Relaxed point defects in In2ZnTiN4 (Pmn21)

Each is one defect in a periodic cell, named by the atoms that it adds and removes. Nearby atoms may have rearranged, and its site needn't be the most stable one. Unless it was free, the lattice is the bulk crystal's, which may come from another functional.

Mg in place of one In atom (In15MgN32Ti8Zn8, charge -1), relaxed in r2SCAN:
64
Lattice="6.8205 5.869 -5.4782 6.8205 -5.869 -5.4782 -6.8205 5.869 -5.4782" pbc="T T T"
N 6.819 5.05 -14.405
In 5.12 3.96 -13.7
In 8.519 3.961 -13.705
N 6.809 0.931 -11.77
N 3.408 6.677 -11.663
N 3.355 0.819 -11.626
N 10.241 0.82 -11.647
N 1.799 3.949 -11.484
N 5.049 3.988 -11.53
N 8.598 3.996 -11.531
N 1.775 9.854 -11.532
Mg 1.708 1.903 -10.969
In 5.059 1.898 -10.962
In 8.531 1.912 -10.96
Zn 0.036 4.888 -10.962
Ti 3.4 4.874 -10.957
Zn 6.815 4.918 -10.965
In 1.712 7.775 -10.96
N 3.413 -0.926 -9.039
N 10.218 -0.933 -9.043
N 3.411 4.948 -9.033
N 6.836 -0.819 -8.914
N 1.613 1.857 -8.854
N 0 5.062 -8.914
N 6.821 5.058 -8.917
N -1.639 1.88 -8.796
N 5.184 1.87 -8.784
N 8.451 1.876 -8.79
N -1.641 7.738 -8.783
N 1.632 7.742 -8.786
Zn 3.37 0.968 -8.259
In 1.697 3.912 -8.267
In 5.122 -1.906 -8.221
In 8.526 -1.927 -8.158
Ti 0.016 0.986 -8.245
Ti 6.818 0.973 -8.22
Zn 10.234 0.955 -8.231
In -1.701 3.961 -8.221
In 5.123 3.958 -8.219
In 8.519 3.962 -8.22
Zn -3.435 6.828 -8.177
Ti -0.004 6.845 -8.211
Zn 3.413 6.824 -8.216
N 6.872 -4.911 -6.306
N 0.004 0.928 -6.312
N 6.819 0.916 -6.301
N 3.406 0.816 -6.192
N -1.774 3.999 -6.052
N 1.782 3.997 -6.077
N 5.047 -1.867 -6.049
N 5.05 3.997 -6.045
In 5.156 -3.959 -5.493
Ti 3.412 -0.97 -5.484
In -1.71 1.908 -5.483
In 1.707 1.918 -5.478
In 5.106 1.906 -5.478
Ti -3.42 4.915 -5.487
Zn 0.009 4.91 -5.487
Ti 3.407 4.891 -5.484
Zn 6.841 4.956 -5.5
N 3.408 -0.915 -3.566
N -1.637 1.879 -3.307
N 1.637 1.881 -3.319
Ti 0.008 0.984 -2.718

Mg in place of one In atom (In15MgN32Ti8Zn8, charge +1), loosely relaxed in r2SCAN:
64
Lattice="6.8205 5.869 -5.4782 6.8205 -5.869 -5.4782 -6.8205 5.869 -5.4782" pbc="T T T"
N 6.82 5.027 -14.4
In 5.099 3.957 -13.71
Zn 3.484 6.843 -13.729
In 8.471 3.872 -13.628
N 10.165 0.833 -11.684
N 6.66 0.978 -11.733
N 3.453 6.723 -11.695
N 5.035 3.994 -11.554
N 1.774 4.069 -11.564
Mg 1.479 2.088 -11.459
N 8.587 3.98 -11.489
N 1.765 9.9 -11.459
Ti 3.407 4.921 -11
Zn 6.821 4.939 -11.003
In 8.451 1.897 -10.93
Zn -0.001 4.924 -10.942
In 1.754 7.785 -10.94
In 4.967 1.97 -10.798
N 2.851 1.079 -10.447
N 2.02 1.519 -9.288
N 10.254 -0.895 -9.109
N 3.436 4.947 -9.078
N 6.811 -0.803 -8.952
N 6.85 5.036 -8.96
N 3.415 -1.102 -8.888
N 0.027 5.005 -8.89
N -1.505 1.858 -8.816
N 8.497 1.875 -8.761
N -1.639 7.742 -8.819
N 1.581 7.69 -8.77
N 5.238 1.893 -8.653
Ti 0.176 0.945 -8.394
In 1.769 3.826 -8.412
In 5.198 -2.001 -8.2
In 8.547 -1.8 -8.242
Ti 6.868 0.973 -8.188
In -1.687 3.94 -8.18
In 5.143 4.005 -8.21
In 8.527 3.955 -8.171
Ti -0.038 6.804 -8.19
Zn 3.388 6.817 -8.247
Zn 3.579 0.812 -8.07
N 0.077 0.961 -6.44
N 6.862 0.925 -6.274
N 1.754 3.977 -6.182
N 3.43 0.818 -6.058
N 5.045 4.039 -6.056
N 5.056 -1.886 -6.038
N -1.881 4.119 -6.018
In -1.669 1.965 -5.569
In 5.068 -3.979 -5.491
Ti 3.416 -1.016 -5.472
In 1.697 1.956 -5.475
In 5.175 1.966 -5.533
Zn -0.03 4.924 -5.531
Ti 3.383 4.902 -5.549
Zn 6.817 4.974 -5.498
Ti -3.527 4.978 -5.259
N 3.419 -0.95 -3.535
N -1.642 1.831 -3.396
Zn 3.417 0.997 -3.192
N 1.655 1.918 -3.234
Ti -0.036 0.946 -2.788
N -0.089 0.919 -0.911

Mg in place of one In atom (In15MgN32Ti8Zn8, charge +3), loosely relaxed in r2SCAN:
64
Lattice="6.8205 5.869 -5.4782 6.8205 -5.869 -5.4782 -6.8205 5.869 -5.4782" pbc="T T T"
N 6.833 5.152 -14.427
In 8.513 4.002 -13.698
Zn 3.388 6.832 -13.654
In 5.155 4.039 -13.631
Mg 1.741 1.601 -11.855
N 10.217 0.831 -11.652
N 6.823 0.938 -11.745
N 3.331 6.525 -11.617
N 5.002 3.996 -11.453
N 8.574 4.004 -11.538
N 1.772 9.854 -11.527
Zn 6.826 4.919 -11.007
In 5.076 1.878 -10.93
In 8.528 1.929 -10.928
In 1.724 7.781 -10.919
Ti 3.394 4.781 -10.8
N 1.936 3.128 -10.475
N 1.435 2.531 -9.49
N 3.408 -0.88 -9.022
N 10.296 -0.867 -9.015
N 6.828 5.031 -8.995
N 6.76 -0.795 -8.89
N 3.429 4.978 -8.938
N -0.036 5.122 -8.859
In 8.501 -1.903 -8.776
N -1.621 1.855 -8.8
N 5.258 1.897 -8.771
N 8.484 1.875 -8.755
N -1.611 7.841 -8.768
N 1.629 7.789 -8.76
Ti 0.048 1.082 -8.403
Zn -3.251 6.769 -8.282
In 5.104 -1.982 -8.249
Ti 6.872 0.985 -8.178
In -1.717 3.95 -8.178
In 5.161 3.969 -8.2
In 8.517 3.97 -8.215
Ti -0.007 6.932 -8.174
Zn 3.397 6.898 -8.204
Zn 3.82 0.77 -8.073
In 1.684 4.23 -7.956
N 0.041 0.943 -6.463
N 6.815 0.93 -6.252
N -3.32 6.584 -6.251
N 5.019 -1.909 -6.074
N 3.455 0.823 -6.145
N 5.062 4.03 -6.052
N -1.792 3.913 -6.039
N 1.766 3.978 -5.814
In -1.735 1.812 -5.571
In 5.143 -3.985 -5.512
Ti 3.383 -1.011 -5.489
In 1.709 1.804 -5.469
Ti -3.412 4.873 -5.485
Ti 3.48 4.944 -5.461
Zn 6.844 4.929 -5.508
Zn -0.145 4.955 -5.476
In 5.122 2.006 -5.438
Zn 6.416 -0.746 -5.325
N 3.424 -0.958 -3.591
N -1.691 1.86 -3.407
N 1.663 1.846 -3.194
Ti -0.107 0.931 -2.828
N -0.091 0.85 -0.962

Mg in place of one In atom (In15MgN32Ti8Zn8, atomic moments summing to 0.7 μB), loosely relaxed in r2SCAN:
64
Lattice="6.8205 5.869 -5.4782 6.8205 -5.869 -5.4782 -6.8205 5.869 -5.4782" pbc="T T T"
N 6.837 5.078 -14.421
In 8.503 3.945 -13.696
In 5.124 3.993 -13.733
N 6.695 0.928 -11.746
N 3.448 6.7 -11.656
N 10.192 0.836 -11.629
N 5.037 4.004 -11.562
N 8.574 3.99 -11.531
N 1.775 4.066 -11.508
N 1.8 9.679 -11.494
In 8.476 1.913 -10.954
In 5.012 1.968 -10.951
Ti 3.406 4.917 -10.961
Zn 0.133 10.825 -10.97
Zn 6.827 4.928 -10.948
In 1.692 7.648 -10.912
Mg 1.673 2.211 -10.724
N 3.386 -0.925 -9.04
N 10.211 -0.91 -9.034
N 3.422 4.984 -9.039
N 6.806 -0.814 -8.902
N -0.034 5.079 -8.908
N 6.866 5.075 -8.904
N 8.42 1.848 -8.789
N -1.644 1.869 -8.808
N 5.127 1.893 -8.805
N -1.679 7.76 -8.794
N 1.603 1.946 -8.733
N 1.604 7.711 -8.736
In 5.102 -1.907 -8.194
In 8.513 -1.914 -8.188
Ti -0.006 1.005 -8.221
Zn 3.346 0.967 -8.231
Ti 6.78 0.972 -8.229
Zn 10.225 0.972 -8.227
In -1.712 3.935 -8.223
In 8.53 3.915 -8.191
In 1.698 4.031 -8.201
In 5.133 4.001 -8.223
Ti -0.06 6.852 -8.2
Zn 3.436 6.851 -8.188
N -5.554 6.566 -6.469
N -4.108 6.464 -6.37
N -0.033 0.922 -6.302
N 6.773 0.918 -6.314
N 3.407 0.826 -6.179
N 5.018 -1.871 -6.03
N -1.805 4.01 -6.045
N 1.773 4.046 -6.043
N 5.106 4.073 -6.046
In 1.69 1.942 -5.563
In 5.178 -3.999 -5.533
Ti 3.39 -0.978 -5.481
Zn 6.782 -0.956 -5.481
In 5.095 1.959 -5.502
Ti -3.495 4.809 -5.478
Zn -0.027 4.912 -5.456
Ti 3.413 4.923 -5.469
In -1.693 1.918 -5.388
N 3.397 -0.954 -3.568
N 1.638 1.917 -3.421
N -1.566 1.863 -3.196
Zn 3.371 0.959 -2.866
Ti 0.178 0.963 -2.646

Mg in place of one In atom (In15MgN32Ti8Zn8, charge +2, atomic moments summing to 0.6 μB), loosely relaxed in r2SCAN:
64
Lattice="6.8205 5.869 -5.4782 6.8205 -5.869 -5.4782 -6.8205 5.869 -5.4782" pbc="T T T"
N 6.843 5.178 -14.432
In 8.509 4.012 -13.705
In 5.166 4.058 -13.631
Zn 3.39 6.832 -13.647
Mg 1.746 1.639 -11.759
N 6.816 0.941 -11.738
N 10.222 0.837 -11.645
N 3.32 6.509 -11.615
N 4.999 3.992 -11.459
N 8.581 4.009 -11.541
N 1.771 9.845 -11.526
Zn 6.817 4.921 -11.016
In 5.057 1.886 -10.939
In 8.526 1.93 -10.932
In 1.725 7.768 -10.923
Ti 3.343 4.729 -10.79
N 1.921 3.235 -10.489
N 1.398 2.498 -9.524
N 3.418 -0.887 -9.022
N 10.298 -0.866 -9.023
N 6.83 5.035 -8.995
N 6.769 -0.796 -8.896
N 3.423 4.971 -8.921
N -1.64 1.861 -8.794
N 5.252 1.896 -8.775
N 8.476 1.878 -8.759
N -0.043 5.131 -8.845
N -1.609 7.847 -8.765
N 1.631 7.794 -8.758
In 8.515 -1.901 -8.703
Ti 0.079 1.141 -8.437
In 5.111 -1.983 -8.25
Zn -3.26 6.778 -8.275
Ti 6.864 0.985 -8.182
In -1.716 3.951 -8.181
In 5.159 3.97 -8.202
In 8.517 3.972 -8.214
Ti -0.005 6.931 -8.167
Zn 3.398 6.885 -8.201
Zn 3.773 0.797 -8.098
In 1.668 4.15 -7.999
N 0.052 0.957 -6.479
N 6.815 0.912 -6.257
N -3.327 6.568 -6.254
N 3.447 0.827 -6.152
N 5.029 -1.906 -6.075
N 5.06 4.02 -6.05
N -1.791 3.903 -6.037
N 1.764 3.988 -5.83
In -1.739 1.789 -5.576
In 5.152 -3.981 -5.502
Ti 3.394 -1.003 -5.494
In 1.702 1.824 -5.463
Ti -3.409 4.864 -5.485
Zn -0.123 4.942 -5.481
Ti 3.467 4.938 -5.468
Zn 6.842 4.927 -5.504
In 5.129 1.988 -5.438
Zn 6.505 -0.809 -5.33
N 3.422 -0.952 -3.595
N -1.68 1.854 -3.405
N 1.669 1.848 -3.192
Ti -0.09 0.935 -2.817
N -0.081 0.85 -0.956
